Relaxed structures from a DFT study of N in place of O at the 180° domain wall on (010) in polar orthorhombic (Pca21) HfO2

They can include metastable forms and reference structures, such as a clean host or a free molecule. Learned potentials proposed many of the starting structures, and made any amorphous part.

The defect with the wall at one place (Hf56NO111, charge -1), relaxed in r2SCAN+rVV10:
168
Lattice="5.0433 5.2312 0 -5.0433 5.2312 0 -0.0003 0.0004 35.0607" pbc="T T T"
O -1.282 1.37 0.237
O -3.804 6.475 0.236
O 1.239 6.475 0.236
O -1.283 6.601 0.236
Hf 0.02 2.794 1.149
Hf -2.502 5.051 1.149
Hf 2.541 5.051 1.149
Hf 0.02 8.025 1.149
O -3.149 3.282 2.118
O 1.894 3.282 2.118
O -0.628 4.564 2.118
O -0.628 9.795 2.118
O -0.614 1.949 2.889
O -3.136 5.898 2.889
O 1.907 5.898 2.889
O -0.615 7.18 2.889
Hf 0.042 0.176 3.84
Hf 0.042 5.407 3.839
Hf -2.48 7.672 3.84
Hf 2.563 7.671 3.84
O -1.222 3.852 4.792
O -3.744 3.995 4.792
O 1.3 3.995 4.792
O -1.222 9.084 4.792
O 1.301 1.38 5.219
O -1.221 6.468 5.219
O 3.823 6.468 5.219
O 1.301 6.612 5.219
Hf 0.041 2.792 6.166
Hf -2.481 5.057 6.167
Hf 2.562 5.057 6.167
Hf 0.041 8.023 6.167
O -3.138 3.284 7.122
O 1.905 3.284 7.122
O -0.617 4.565 7.122
O -0.617 9.796 7.122
O -0.629 1.951 7.893
O -3.151 5.898 7.893
O 1.893 5.898 7.893
O -0.629 7.182 7.893
Hf 0.017 0.181 8.857
Hf 0.017 5.412 8.857
Hf -2.505 7.669 8.858
Hf 2.539 7.669 8.858
O 1.236 3.863 9.774
O -1.286 3.988 9.774
O 3.758 3.988 9.774
O 1.236 9.094 9.774
O 1.267 1.368 10.227
O -1.254 6.483 10.227
O 3.789 6.483 10.228
O 1.267 6.599 10.227
Hf -0.032 2.798 11.167
Hf -2.553 5.054 11.167
Hf 2.49 5.054 11.167
Hf -0.032 8.029 11.166
O -1.906 3.283 12.111
O 3.138 3.283 12.11
O 0.616 4.569 12.11
O 0.616 9.801 12.111
O 0.613 1.946 12.879
O -1.908 5.907 12.878
O 3.135 5.906 12.879
O 0.614 7.177 12.878
Hf -0.048 0.174 13.858
Hf -0.048 5.408 13.856
Hf -2.569 7.678 13.858
Hf 2.474 7.677 13.857
O 1.207 3.85 14.791
O -1.315 4.006 14.789
O 3.728 4.005 14.791
O 1.206 9.078 14.79
O -1.299 1.388 15.207
O -3.82 6.464 15.206
O 1.222 6.464 15.207
O -1.298 6.621 15.204
Hf -0.047 2.793 16.187
Hf -2.566 5.063 16.189
Hf 2.475 5.063 16.191
Hf -0.044 8.019 16.194
O -1.887 3.299 17.138
O 3.159 3.303 17.14
O 0.637 4.554 17.143
O 0.638 9.785 17.137
O 0.647 1.93 17.862
O -1.863 5.932 17.858
O 3.171 5.926 17.871
O 0.654 7.16 17.872
Hf -0.039 0.169 18.872
Hf -0.037 5.399 18.884
Hf -2.56 7.679 18.875
Hf 2.495 7.685 18.885
O 1.225 3.846 19.812
O -1.327 4.027 19.795
O 3.742 3.999 19.805
O 1.21 9.068 19.803
O -1.289 1.378 20.23
O -3.806 6.444 20.183
O 1.236 6.466 20.222
O -1.291 6.624 20.22
Hf -2.569 5.07 21.207
Hf 2.489 5.054 21.199
Hf -0.025 8.015 21.208
Hf -0.025 2.771 21.25
O -1.903 3.293 22.141
O 0.647 4.586 22.144
O -1.848 8.536 22.16
O 0.654 9.753 22.153
N 0.659 1.924 22.918
O -1.81 5.898 22.894
O 3.133 5.887 22.928
O 0.672 7.171 22.913
Hf -2.585 7.645 23.837
Hf -0.006 0.217 23.858
Hf 0.005 5.409 23.882
Hf 2.528 7.673 23.876
O -1.258 3.986 24.836
O 1.268 9.088 24.838
O 1.261 3.872 24.855
O 3.774 3.993 24.868
O -1.282 1.377 25.279
O -3.792 6.463 25.33
O 1.252 6.479 25.263
O -1.273 6.588 25.262
Hf -0.002 2.782 26.189
Hf -2.526 5.051 26.195
Hf 2.518 5.052 26.188
Hf -0.024 8.025 26.172
O -1.848 3.295 27.196
O 0.665 4.541 27.198
O -1.856 8.529 27.207
O 0.672 9.763 27.205
O 0.639 1.94 27.946
O -1.878 5.905 27.939
O 3.17 5.904 27.938
O 0.645 7.164 27.925
Hf -0.031 0.17 28.877
Hf -0.031 5.405 28.875
Hf -2.555 7.671 28.883
Hf 2.487 7.67 28.873
O 1.237 3.846 29.864
O -1.286 3.997 29.861
O 3.758 3.998 29.866
O 1.237 9.074 29.865
O -1.306 1.383 30.282
O -3.826 6.458 30.285
O 1.217 6.46 30.279
O -1.303 6.614 30.283
Hf -0.038 2.787 31.207
Hf -2.557 5.055 31.209
Hf 2.485 5.058 31.209
Hf -0.036 8.019 31.209
O -1.899 3.287 32.192
O 3.144 3.287 32.192
O 0.622 4.558 32.191
O 0.623 9.788 32.193
O 0.62 1.951 32.961
O -1.901 5.894 32.961
O 3.143 5.894 32.962
O 0.622 7.181 32.961
Hf -0.027 0.179 33.899
Hf -0.027 5.41 33.9
Hf -2.549 7.666 33.899
Hf 2.495 7.666 33.9
O -1.252 3.865 34.844
O -3.773 3.98 34.844
O 1.27 3.981 34.843
O -1.252 9.096 34.844

The defect with the wall at one place (Hf56NO111, charge -1), relaxed in r2SCAN+rVV10:
168
Lattice="5.0433 5.2312 0 -5.0433 5.2312 0 -0.0003 0.0004 35.0607" pbc="T T T"
O 1.197 1.247 0.218
O 1.197 6.478 0.218
O -1.325 6.594 0.218
O 3.718 6.594 0.218
Hf -0.027 2.792 1.158
Hf -2.548 5.048 1.158
Hf 2.495 5.048 1.157
Hf -0.027 8.023 1.158
O 1.847 3.276 2.101
O -0.675 4.563 2.101
O 4.368 4.563 2.101
O 1.847 8.508 2.101
O -0.672 1.939 2.868
O -3.193 5.9 2.87
O 1.849 5.9 2.868
O -0.672 7.171 2.87
Hf -0.011 0.168 3.849
Hf -0.011 5.4 3.848
Hf -2.533 7.672 3.849
Hf 2.51 7.669 3.847
O -1.265 3.84 4.78
O -3.787 3.996 4.782
O 1.257 4 4.781
O -1.265 9.072 4.782
O 1.239 1.382 5.196
O -1.281 6.457 5.198
O 3.761 6.456 5.195
O 1.24 6.613 5.198
Hf -0.016 2.783 6.18
Hf -2.534 5.053 6.178
Hf 2.506 5.058 6.185
Hf -0.013 8.014 6.182
O 1.823 3.292 7.128
O -0.695 4.546 7.129
O 4.346 4.543 7.131
O 1.825 8.524 7.134
O -0.719 1.914 7.849
O -3.229 5.916 7.852
O 1.807 5.917 7.862
O -0.709 7.151 7.862
Hf -0.022 0.167 8.866
Hf -0.033 5.392 8.876
Hf -2.543 7.677 8.863
Hf 2.498 7.679 8.875
O -1.256 3.819 9.786
O -3.807 3.999 9.803
O 1.251 4.009 9.794
O -1.281 9.078 9.795
O 1.224 1.402 10.174
O -1.293 6.468 10.221
O 3.752 6.453 10.211
O 1.225 6.611 10.212
Hf -0.014 2.776 11.197
Hf -2.557 5.076 11.242
Hf 2.486 5.062 11.199
Hf -0.028 8.023 11.19
O 1.807 3.325 12.144
O -0.679 4.553 12.132
O 1.813 8.491 12.135
O 4.309 4.54 12.15
O -0.772 1.948 12.884
N -3.24 5.921 12.91
O 1.789 5.906 12.904
O -0.672 7.19 12.919
Hf 0.002 0.2 13.828
Hf -2.576 7.63 13.848
Hf -0.067 5.404 13.867
Hf 2.456 7.668 13.873
O -1.325 3.86 14.828
O 1.192 3.99 14.829
O 1.2 9.205 14.846
O -1.313 9.084 14.858
O 1.21 1.383 15.321
O -1.3 6.469 15.27
O 3.734 6.489 15.253
O 1.208 6.598 15.255
Hf -0.056 2.795 16.186
Hf -2.581 5.064 16.18
Hf 2.484 5.052 16.163
Hf -0.057 8.025 16.179
O 1.789 3.314 17.196
O 4.317 4.548 17.198
O -0.735 4.551 17.187
O 1.796 8.537 17.189
O -0.704 1.941 17.93
O -3.222 5.906 17.937
O 1.816 5.913 17.916
O -0.709 7.173 17.929
Hf -0.027 0.175 18.874
Hf -0.026 5.408 18.864
Hf -2.551 7.677 18.869
Hf 2.493 7.673 18.866
O -1.296 3.849 19.852
O -3.818 4 19.855
O 1.225 4.003 19.856
O -1.297 9.079 19.857
O 1.244 1.388 20.276
O -1.276 6.463 20.274
O 3.765 6.463 20.274
O 1.244 6.617 20.27
Hf -0.025 2.792 21.2
Hf -2.544 5.059 21.199
Hf 2.498 5.059 21.201
Hf -0.023 8.02 21.201
O 1.839 3.29 22.184
O -0.683 4.56 22.183
O 4.361 4.559 22.183
O 1.84 8.519 22.183
O -0.681 1.952 22.952
O -3.202 5.895 22.952
O 1.839 5.896 22.952
O -0.681 7.184 22.953
Hf -0.032 0.18 23.891
Hf -0.033 5.412 23.892
Hf -2.554 7.667 23.891
Hf 2.489 7.668 23.891
O 1.192 3.866 24.835
O -1.329 3.981 24.835
O 3.714 3.981 24.835
O 1.192 9.097 24.834
O 1.223 1.371 25.288
O -1.298 6.476 25.288
O 3.745 6.476 25.288
O 1.223 6.602 25.288
Hf -0.079 2.795 26.201
Hf -2.601 5.052 26.201
Hf 2.443 5.052 26.201
Hf -0.079 8.026 26.201
O -1.953 3.282 27.169
O 3.09 3.282 27.169
O 0.569 4.564 27.169
O 0.569 9.795 27.169
O 0.556 1.948 27.941
O -1.966 5.897 27.941
O 3.077 5.897 27.941
O 0.556 7.179 27.941
Hf -0.1 0.175 28.892
Hf -0.1 5.406 28.892
Hf -2.622 7.67 28.892
Hf 2.421 7.67 28.892
O 1.164 3.851 29.844
O -1.358 3.994 29.844
O 3.685 3.994 29.844
O 1.164 9.082 29.844
O 1.163 1.235 30.27
O 1.163 6.466 30.27
O -1.359 6.61 30.27
O 3.684 6.61 30.27
Hf -0.099 2.789 31.219
Hf -2.621 5.054 31.219
Hf 2.422 5.054 31.219
Hf -0.099 8.021 31.219
O -1.963 3.281 32.173
O 3.08 3.281 32.173
O 0.558 4.562 32.173
O 0.558 9.793 32.173
O 0.571 1.948 32.944
O -1.951 5.895 32.944
O 3.093 5.895 32.944
O 0.571 7.179 32.944
Hf -0.075 0.177 33.91
Hf -0.076 5.409 33.91
Hf -2.597 7.665 33.909
Hf 2.446 7.665 33.909
O -1.294 3.859 34.826
O -3.816 3.983 34.826
O 1.227 3.983 34.826
O -1.295 9.09 34.825

The defect with the wall at one place (Hf56NO111, charge -1), relaxed in r2SCAN+rVV10:
168
Lattice="5.0433 5.2312 0 -5.0433 5.2312 0 -0.0003 0.0004 35.0607" pbc="T T T"
O -1.278 1.369 0.229
O -3.799 6.479 0.229
O 1.244 6.479 0.229
O -1.278 6.6 0.229
Hf 0.023 2.796 1.155
Hf -2.499 5.052 1.155
Hf 2.545 5.052 1.155
Hf 0.023 8.027 1.155
O -3.145 3.281 2.11
O 1.898 3.281 2.11
O -0.624 4.567 2.11
O -0.623 9.799 2.11
O -0.616 1.948 2.881
O -3.138 5.901 2.881
O 1.905 5.901 2.882
O -0.616 7.179 2.881
Hf 0.04 0.176 3.846
Hf 0.04 5.407 3.846
Hf -2.481 7.673 3.846
Hf 2.562 7.673 3.846
O -1.219 3.853 4.784
O -3.74 3.998 4.784
O 1.303 3.997 4.785
O -1.219 9.084 4.784
O 1.296 1.381 5.211
O -1.226 6.47 5.211
O 3.818 6.47 5.211
O 1.296 6.612 5.211
Hf 0.04 2.793 6.173
Hf -2.481 5.057 6.173
Hf 2.562 5.057 6.173
Hf 0.041 8.025 6.172
O -3.138 3.283 7.114
O 1.905 3.283 7.115
O -0.616 4.568 7.114
O -0.616 9.799 7.115
O -0.635 1.95 7.886
O -3.156 5.902 7.886
O 1.887 5.902 7.885
O -0.634 7.181 7.884
Hf 0.014 0.181 8.864
Hf 0.013 5.414 8.862
Hf -2.507 7.671 8.864
Hf 2.534 7.67 8.864
O 1.231 3.864 9.768
O -1.291 3.991 9.765
O 3.752 3.991 9.768
O 1.23 9.092 9.767
O 1.262 1.368 10.22
O -1.259 6.486 10.219
O 3.783 6.485 10.222
O 1.262 6.597 10.221
Hf -0.035 2.8 11.171
Hf -2.554 5.054 11.172
Hf 2.487 5.055 11.175
Hf -0.033 8.027 11.178
O -1.91 3.28 12.102
O 3.136 3.283 12.103
O 0.614 4.572 12.106
O 0.615 9.804 12.101
O 0.613 1.948 12.869
O -1.897 5.914 12.865
O 3.138 5.908 12.878
O 0.621 7.177 12.878
Hf -0.044 0.172 13.858
Hf -0.042 5.402 13.87
Hf -2.566 7.675 13.861
Hf 2.489 7.681 13.87
O 1.223 3.854 14.79
O -1.328 4.019 14.773
O 3.741 3.992 14.783
O 1.209 9.076 14.782
O -1.291 1.373 15.218
O -3.808 6.448 15.172
O 1.234 6.471 15.21
O -1.293 6.618 15.209
Hf -0.026 2.77 16.233
Hf -2.568 5.068 16.188
Hf 2.488 5.053 16.181
Hf -0.026 8.016 16.189
O -1.907 3.291 17.121
O 0.642 4.588 17.123
O -1.852 8.535 17.139
O 0.65 9.754 17.133
N 0.652 1.929 17.905
O -1.816 5.896 17.878
O 3.129 5.885 17.912
O 0.667 7.174 17.897
Hf -0.007 0.216 18.84
Hf -2.587 7.645 18.821
Hf 0.004 5.41 18.863
Hf 2.528 7.673 18.858
O 1.26 3.873 19.838
O -1.258 3.986 19.819
O 3.774 3.993 19.85
O 1.268 9.088 19.82
O 1.252 6.479 20.246
O -1.274 6.588 20.244
O -1.282 1.376 20.262
O -3.792 6.463 20.312
Hf -0.001 2.782 21.172
Hf -2.525 5.051 21.177
Hf 2.519 5.053 21.17
Hf -0.022 8.025 21.154
O -1.844 3.297 22.18
O -4.368 4.53 22.189
O 0.669 4.539 22.182
O -1.852 8.531 22.192
O 0.642 1.939 22.927
O -1.875 5.906 22.92
O 3.172 5.905 22.919
O 0.648 7.163 22.906
Hf -0.031 0.169 23.859
Hf -0.031 5.404 23.857
Hf -2.555 7.672 23.865
Hf 2.487 7.671 23.855
O -1.285 4.002 24.85
O 1.238 3.842 24.853
O 3.759 4.003 24.855
O 1.238 9.07 24.853
O -1.305 1.39 25.261
O -3.825 6.451 25.264
O 1.218 6.453 25.258
O -1.302 6.621 25.262
Hf -0.033 2.783 26.194
Hf -2.552 5.058 26.195
Hf 2.49 5.061 26.195
Hf -0.031 8.015 26.196
O -1.868 3.303 27.199
O 3.175 3.304 27.199
O 0.653 4.541 27.198
O 0.654 9.771 27.199
O 0.642 1.933 27.925
O -1.879 5.912 27.925
O 3.164 5.912 27.926
O 0.644 7.162 27.925
Hf -0.04 0.171 28.884
Hf -0.04 5.402 28.884
Hf -2.562 7.674 28.884
Hf 2.482 7.674 28.885
O 1.224 3.844 29.858
O -1.297 4.001 29.858
O 3.746 4.001 29.858
O 1.224 9.075 29.858
O -1.308 1.385 30.274
O -3.829 6.461 30.274
O 1.214 6.461 30.274
O -1.308 6.616 30.274
Hf -0.044 2.789 31.216
Hf -2.565 5.058 31.216
Hf 2.478 5.058 31.216
Hf -0.044 8.02 31.216
O -1.905 3.286 32.186
O 3.138 3.286 32.186
O 0.616 4.561 32.186
O 0.616 9.792 32.186
O 0.623 1.95 32.953
O -1.898 5.897 32.953
O 3.145 5.897 32.954
O 0.623 7.181 32.954
Hf -0.025 0.18 33.906
Hf -0.025 5.411 33.906
Hf -2.547 7.668 33.907
Hf 2.496 7.668 33.906
O -1.247 3.864 34.837
O -3.769 3.984 34.836
O 1.275 3.984 34.836
O -1.247 9.095 34.837

The defect with the wall at one place (Hf56NO111, charge -1), relaxed in r2SCAN+rVV10:
168
Lattice="5.0433 5.2312 0 -5.0433 5.2312 0 -0.0003 0.0004 35.0607" pbc="T T T"
O -1.273 1.368 0.229
O -3.795 6.478 0.229
O 1.248 6.478 0.229
O -1.273 6.599 0.229
Hf 0.028 2.795 1.155
Hf -2.494 5.051 1.155
Hf 2.55 5.051 1.155
Hf 0.028 8.026 1.155
O -3.141 3.281 2.112
O 1.902 3.281 2.112
O -0.62 4.565 2.112
O -0.62 9.796 2.112
O -0.61 1.945 2.88
O -3.131 5.901 2.88
O 1.912 5.901 2.88
O -0.609 7.176 2.88
Hf 0.051 0.173 3.845
Hf 0.051 5.404 3.846
Hf -2.47 7.673 3.845
Hf 2.573 7.673 3.845
O -1.207 3.846 4.791
O -3.728 4 4.791
O 1.315 4 4.791
O -1.207 9.077 4.791
O 1.307 1.386 5.208
O -1.215 6.461 5.208
O 3.829 6.461 5.208
O 1.307 6.617 5.208
Hf 0.05 2.787 6.177
Hf -2.472 5.059 6.177
Hf 2.571 5.059 6.177
Hf 0.05 8.019 6.177
O -3.152 3.297 7.139
O 1.891 3.297 7.138
O -0.63 4.55 7.138
O -0.63 9.781 7.139
O -0.64 1.927 7.868
O -3.16 5.919 7.868
O 1.883 5.919 7.869
O -0.639 7.159 7.868
Hf 0.044 0.171 8.867
Hf 0.044 5.402 8.866
Hf -2.477 7.677 8.867
Hf 2.565 7.676 8.867
O -1.207 3.843 9.798
O -3.729 4.004 9.8
O 1.314 4.005 9.799
O -1.207 9.074 9.799
O 1.299 1.385 10.214
O -1.222 6.465 10.216
O 3.821 6.465 10.217
O 1.299 6.615 10.216
Hf 0.049 2.793 11.198
Hf -2.471 5.056 11.197
Hf 2.569 5.058 11.2
Hf 0.049 8.022 11.2
O -3.131 3.28 12.129
O 1.91 3.282 12.127
O -0.605 4.57 12.126
O -0.612 9.798 12.126
O -0.637 1.948 12.898
O -3.162 5.906 12.885
O 1.891 5.904 12.9
O -0.637 7.173 12.897
Hf 0.013 0.182 13.885
Hf 0.015 5.407 13.894
Hf -2.508 7.67 13.885
Hf 2.544 7.677 13.892
O 1.243 3.865 14.787
O -1.308 4.012 14.767
O 3.76 3.983 14.78
O 1.228 9.094 14.776
O 1.263 1.356 15.212
O -1.258 6.495 15.243
O 3.782 6.478 15.245
O 1.266 6.601 15.238
Hf -0.023 2.776 16.238
Hf 2.489 5.045 16.184
Hf -2.56 5.063 16.185
Hf -0.021 8.03 16.192
O -1.939 3.275 17.099
O 3.161 3.286 17.121
O 0.612 4.613 17.102
O 0.623 9.779 17.116
N 0.607 1.959 17.939
O -1.86 5.881 17.904
O 3.096 5.872 17.931
O 0.632 7.192 17.918
Hf -0.018 0.222 18.846
Hf -2.601 7.646 18.826
Hf -0.01 5.415 18.865
Hf 2.519 7.671 18.86
O 1.252 3.885 19.836
O -1.267 3.982 19.816
O 3.765 3.988 19.844
O 1.261 9.095 19.816
O 1.246 6.484 20.248
O -1.279 6.587 20.25
O -1.291 1.372 20.269
O -3.797 6.468 20.319
Hf -0.008 2.785 21.17
Hf -2.531 5.051 21.177
Hf 2.511 5.054 21.17
Hf -0.028 8.027 21.152
O -1.852 3.298 22.179
O 0.66 4.54 22.181
O -1.86 8.532 22.189
O 0.668 9.763 22.187
O 0.633 1.942 22.927
O -1.884 5.906 22.921
O 3.163 5.904 22.921
O 0.64 7.166 22.906
Hf -0.037 0.17 23.859
Hf -0.037 5.405 23.857
Hf -2.561 7.673 23.864
Hf 2.482 7.671 23.855
O -1.289 4.003 24.849
O 1.233 3.843 24.852
O 3.755 4.003 24.854
O 1.233 9.071 24.852
O -1.309 1.391 25.262
O -3.829 6.452 25.263
O 1.214 6.454 25.257
O -1.307 6.622 25.262
Hf -0.036 2.784 26.193
Hf -2.556 5.059 26.194
Hf 2.486 5.062 26.195
Hf -0.035 8.016 26.195
O -1.871 3.304 27.198
O 3.172 3.305 27.198
O 0.649 4.542 27.197
O 0.651 9.772 27.199
O 0.64 1.933 27.925
O -1.881 5.913 27.925
O 3.162 5.913 27.925
O 0.642 7.163 27.924
Hf -0.041 0.172 28.884
Hf -0.041 5.402 28.883
Hf -2.563 7.674 28.883
Hf 2.481 7.674 28.884
O 1.224 3.845 29.858
O -1.298 4.001 29.858
O 3.746 4.002 29.858
O 1.224 9.075 29.858
O -1.308 1.385 30.274
O -3.83 6.461 30.274
O 1.214 6.461 30.274
O -1.308 6.617 30.273
Hf -0.043 2.789 31.216
Hf -2.565 5.058 31.216
Hf 2.478 5.058 31.216
Hf -0.043 8.02 31.216
O -1.904 3.286 32.186
O 3.14 3.286 32.185
O 0.618 4.56 32.185
O 0.618 9.791 32.185
O 0.626 1.95 32.953
O -1.895 5.896 32.953
O 3.148 5.896 32.953
O 0.626 7.181 32.953
Hf -0.022 0.179 33.907
Hf -0.022 5.411 33.907
Hf -2.543 7.667 33.907
Hf 2.5 7.667 33.906
O -1.243 3.863 34.837
O -3.764 3.983 34.837
O 1.279 3.983 34.837
O -1.243 9.094 34.837

The defect with the wall at one place (Hf56NO111, charge -1), relaxed in r2SCAN+rVV10:
168
Lattice="5.0433 5.2312 0 -5.0433 5.2312 0 -0.0003 0.0004 35.0607" pbc="T T T"
O 1.18 1.246 0.225
O 1.18 6.477 0.225
O -1.342 6.599 0.225
O 3.702 6.599 0.225
Hf -0.039 2.795 1.15
Hf -2.561 5.05 1.15
Hf 2.482 5.05 1.15
Hf -0.039 8.026 1.15
O 1.836 3.28 2.107
O -0.686 4.564 2.107
O 4.357 4.564 2.107
O 1.836 8.511 2.107
O -0.674 1.944 2.875
O -3.196 5.9 2.875
O 1.847 5.901 2.875
O -0.674 7.175 2.875
Hf -0.012 0.172 3.841
Hf -0.012 5.403 3.841
Hf -2.534 7.672 3.84
Hf 2.509 7.672 3.841
O -1.269 3.844 4.787
O -3.791 4 4.787
O 1.252 3.999 4.787
O -1.269 9.075 4.787
O 1.244 1.384 5.203
O -1.277 6.459 5.203
O 3.766 6.459 5.203
O 1.244 6.616 5.203
Hf -0.012 2.786 6.172
Hf -2.534 5.058 6.173
Hf 2.51 5.057 6.172
Hf -0.012 8.017 6.172
O 1.829 3.296 7.136
O -0.693 4.546 7.136
O 4.35 4.546 7.136
O 1.828 8.528 7.136
O -0.699 1.924 7.861
O -3.22 5.918 7.862
O 1.822 5.919 7.861
O -0.699 7.156 7.862
Hf -0.011 0.166 8.861
Hf -0.011 5.398 8.861
Hf -2.533 7.677 8.862
Hf 2.51 7.675 8.86
O -1.261 3.835 9.799
O -3.783 4.005 9.801
O 1.261 4.008 9.8
O -1.26 9.066 9.802
O 1.244 1.387 10.206
O -1.276 6.455 10.208
O 3.765 6.453 10.205
O 1.245 6.619 10.208
Hf -0.008 2.785 11.196
Hf -2.528 5.056 11.195
Hf 2.513 5.06 11.201
Hf -0.006 8.016 11.198
O 1.831 3.293 12.144
O -0.687 4.549 12.145
O 4.354 4.546 12.146
O 1.832 8.525 12.15
O -0.711 1.916 12.865
O -3.222 5.918 12.868
O 1.813 5.921 12.877
O -0.704 7.153 12.877
Hf -0.014 0.169 13.882
Hf -0.026 5.396 13.891
Hf -2.536 7.678 13.879
Hf 2.505 7.681 13.892
O -1.248 3.825 14.798
O -3.798 3.998 14.814
O 1.259 4.007 14.802
O -1.272 9.083 14.806
O 1.235 1.396 15.196
O -1.282 6.475 15.239
O 3.763 6.462 15.228
O 1.236 6.607 15.23
Hf 0.001 2.783 16.206
Hf 2.502 5.059 16.21
Hf -0.012 8.028 16.203
Hf -2.542 5.074 16.257
O 1.848 3.307 17.134
O -0.641 4.57 17.128
O 4.347 4.559 17.144
O 1.853 8.477 17.129
O -0.733 1.965 17.914
O 1.824 5.891 17.933
O -0.64 7.208 17.948
N -3.204 5.9 17.951
Hf 0.001 0.211 18.845
Hf -0.058 5.412 18.879
Hf -2.568 7.622 18.86
Hf 2.465 7.662 18.884
O 1.178 3.866 19.805
O -1.339 3.981 19.816
O 3.726 3.996 19.84
O 1.187 9.082 19.836
O 1.205 1.383 20.346
O -1.303 6.484 20.29
O 3.728 6.506 20.268
O 1.204 6.588 20.272
Hf -0.09 2.805 21.183
Hf -2.618 5.059 21.167
Hf 2.447 5.051 21.154
Hf -0.097 8.035 21.173
O -1.96 3.297 22.165
O 3.084 3.293 22.17
O 0.57 4.565 22.16
O 0.567 9.793 22.173
O -1.984 5.899 22.931
O 3.066 5.9 22.922
O 0.54 7.185 22.933
O 0.527 1.965 22.954
Hf -0.121 0.18 23.862
Hf -0.12 5.41 23.856
Hf -2.643 7.673 23.863
Hf 2.401 7.671 23.857
O 1.154 3.853 24.846
O -1.368 4 24.844
O 3.674 4.001 24.846
O 1.154 9.08 24.847
O 1.137 1.228 25.268
O 1.136 6.459 25.261
O -1.384 6.621 25.261
O 3.656 6.62 25.263
Hf -0.113 2.787 26.19
Hf -2.633 5.061 26.191
Hf 2.408 5.063 26.192
Hf -0.112 8.018 26.191
O -1.95 3.305 27.193
O 3.093 3.305 27.193
O 0.571 4.543 27.194
O 0.572 9.774 27.194
O 0.561 1.937 27.924
O -1.96 5.913 27.923
O 3.083 5.912 27.924
O 0.563 7.166 27.922
Hf -0.116 0.173 28.881
Hf -0.117 5.405 28.881
Hf -2.638 7.675 28.88
Hf 2.406 7.675 28.881
O 1.15 3.847 29.854
O -1.371 4.001 29.854
O 3.672 4.001 29.854
O 1.15 9.078 29.854
O 1.14 1.231 30.271
O 1.14 6.462 30.27
O -1.382 6.617 30.27
O 3.662 6.617 30.271
Hf -0.116 2.789 31.212
Hf -2.637 5.058 31.212
Hf 2.406 5.058 31.212
Hf -0.116 8.02 31.212
O -1.976 3.287 32.181
O 3.067 3.287 32.181
O 0.546 4.561 32.181
O 0.546 9.792 32.181
O 0.555 1.951 32.95
O -1.966 5.896 32.95
O 3.077 5.896 32.95
O 0.555 7.182 32.95
Hf -0.091 0.18 33.903
Hf -0.091 5.411 33.903
Hf -2.613 7.667 33.903
Hf 2.431 7.667 33.903
O -1.311 3.863 34.832
O -3.833 3.983 34.832
O 1.21 3.983 34.832
O -1.311 9.094 34.832
